Relaxed structures: F-43m ZnSe(110) on F-43m GaP(110)

1 cell of ZnSe(110) on 1 of GaP(110), with [1-10] along [1-10]; the film is strained by −3.7% and −3.7% in the plane and +3.0% along its normal. The learned potential PET-MAD placed the film on the substrate, for up to three pairs of terminations. DFT then relaxed up to 6 Å on each side of the interface, with the rest of the substrate held and the rest of the film rigid, and the same atoms of each slab alone.

The interface (10 Ga, 10 P, 10 Se and 10 Zn atoms), relaxed in r2SCAN+rVV10:
40
Lattice="3.8427 0 0 0 5.4344 0 0 0 51.2" pbc="T T F"
P 3.837 1.202 6.534
Ga 1.916 2.338 7.134
Ga 3.842 0.001 8.584
P 1.919 4.078 8.669
P 3.842 1.336 10.561
Ga 1.922 2.704 10.598
Ga 0 0 12.497
P 1.921 4.076 12.497
P 0 1.359 14.418
Ga 1.921 2.717 14.418
Ga 0 0 16.34
P 1.921 4.076 16.34
P 0 1.359 18.261
Ga 1.921 2.717 18.261
P 1.921 4.074 20.173
Ga 0.001 5.431 20.173
P 3.842 1.366 22.086
Ga 1.922 2.717 22.09
Ga 0.001 5.355 23.923
P 1.922 4.045 24.015
Zn 1.92 2.724 25.902
Se 3.842 1.24 26.003
Se 1.921 3.911 28.032
Zn 0.001 5.337 28.044
Se 0.001 1.203 30.082
Zn 1.923 2.628 30.088
Se 1.923 3.918 32.133
Zn 0.001 5.345 32.133
Se 0.001 1.201 34.188
Zn 1.922 2.628 34.188
Se 1.923 3.918 36.244
Zn 0.001 5.345 36.244
Se 0.001 1.201 38.299
Zn 1.922 2.628 38.299
Zn 0.002 5.327 40.317
Se 1.923 3.891 40.381
Se 0 1.207 42.358
Zn 1.923 2.654 42.513
Zn 3.839 4.932 43.989
Se 1.919 3.769 44.666

The strained slab of F-43m ZnSe(110) alone (10 Se and 10 Zn atoms), relaxed in r2SCAN+rVV10:
20
Lattice="3.8427 0 0 0 5.4344 0 0 0 32" pbc="T T F"
Se 3.841 1.049 6.55
Zn 1.918 2.21 7.226
Zn 0.002 5.368 8.703
Se 1.922 3.922 8.856
Se 0.002 1.173 10.836
Zn 1.924 2.608 10.898
Se 1.923 3.918 12.916
Zn 0.001 5.345 12.916
Se 0.001 1.201 14.972
Zn 1.922 2.628 14.972
Se 1.923 3.918 17.028
Zn 0.001 5.345 17.028
Se 0.001 1.201 19.083
Zn 1.922 2.628 19.083
Zn 0.002 5.327 21.101
Se 1.923 3.891 21.165
Se 0 1.207 23.142
Zn 1.923 2.654 23.297
Zn 3.839 4.932 24.773
Se 1.919 3.769 25.45
